Relaxed structures: Fm-3m Cu(111) on R-3m PtCoO2(0001)

9 cells of Cu(111) on 7 of PtCoO2(0001), with [1-10] along [41-50]; the film is strained by −1.6% and −1.6% in the plane and +1.1% along its normal. The learned potential PET-MAD placed the film on the substrate, for up to three pairs of terminations. DFT then relaxed up to 6 Å on each side of the interface, with the rest of the substrate held and the rest of the film rigid, and the same atoms of each slab alone.

The strained slab of Fm-3m Cu(111) alone (Cu54), relaxed in r2SCAN+rVV10:
54
Lattice="-1.4077 7.3145 0 -5.6307 -4.8763 0 0 0 24" pbc="T T F"
Cu -4.217 -2.439 6.829
Cu -2.34 -0.813 6.829
Cu -4.686 -0.001 6.829
Cu -0.463 0.812 6.829
Cu -2.809 1.625 6.83
Cu -5.155 2.437 6.829
Cu -0.932 3.25 6.829
Cu -3.278 4.063 6.829
Cu -1.401 5.688 6.829
Cu -5.625 -2.708 8.888
Cu -3.748 -1.082 8.887
Cu -6.094 -0.27 8.888
Cu -1.871 0.543 8.888
Cu -4.217 1.356 8.888
Cu -6.563 2.169 8.888
Cu -2.34 2.981 8.888
Cu -4.686 3.794 8.888
Cu -2.809 5.42 8.888
Cu -4.687 -3.79 10.957
Cu -2.81 -2.164 10.957
Cu -5.156 -1.352 10.957
Cu -0.933 -0.539 10.957
Cu -3.279 0.273 10.957
Cu -5.626 1.086 10.957
Cu -1.403 1.899 10.957
Cu -3.749 2.712 10.957
Cu -1.872 4.337 10.957
Cu -4.221 -2.443 13.026
Cu -2.344 -0.817 13.026
Cu -4.69 -0.005 13.026
Cu -0.467 0.808 13.026
Cu -2.813 1.621 13.026
Cu -5.159 2.433 13.026
Cu -0.936 3.246 13.026
Cu -3.283 4.059 13.026
Cu -1.406 5.684 13.026
Cu -5.634 -2.721 15.079
Cu -3.757 -1.095 15.079
Cu -6.103 -0.283 15.079
Cu -1.88 0.53 15.079
Cu -4.226 1.343 15.079
Cu -6.573 2.156 15.079
Cu -2.35 2.968 15.079
Cu -4.696 3.781 15.079
Cu -2.819 5.407 15.079
Cu -4.696 -3.803 17.132
Cu -2.819 -2.178 17.132
Cu -5.165 -1.365 17.132
Cu -0.942 -0.553 17.132
Cu -3.288 0.26 17.132
Cu -5.634 1.073 17.132
Cu -1.411 1.885 17.132
Cu -3.757 2.698 17.132
Cu -1.88 4.324 17.132
